Relaxed surfaces of OLi2 (P42/mnm)

Miller indices refer to the conventional cell with roughly a = 4.4 Å, c = 2.9 Å. A slab's termination, or an adsorbate's site, needn't be the most stable one. Unless it was free, the lattice is the bulk crystal's, which may come from another functional.

A (101) slab (20 Li and 10 O atoms), relaxed in r2SCAN:
30
Lattice="4.2778 0 0 0 5.2599 0 0 0 25.5706" pbc="T T F"
Li 3.494 0.251 7.19
Li 2.923 2.881 7.19
O 4.209 1.762 7.822
O 2.208 4.392 7.822
Li 1.365 0.723 8.522
Li 0.774 3.353 8.522
Li 3.499 2.002 9.566
Li 2.918 4.632 9.566
O 2.129 0.936 10.294
O 0.01 3.565 10.294
Li 1.353 2.492 11.059
Li 0.786 5.122 11.059
Li 2.918 1.152 12.022
Li 3.498 3.782 12.022
O 0 0.083 12.785
O 2.139 2.712 12.785
Li 0.78 1.643 13.549
Li 1.359 4.273 13.549
Li 3.492 0.303 14.512
Li 2.925 2.933 14.512
O 4.268 1.859 15.276
O 2.149 4.489 15.276
Li 1.36 0.793 16.005
Li 0.779 3.423 16.005
Li 3.504 2.072 17.048
Li 2.913 4.702 17.048
O 2.07 1.033 17.748
O 0.069 3.663 17.748
Li 1.355 2.544 18.381
Li 0.784 5.174 18.381
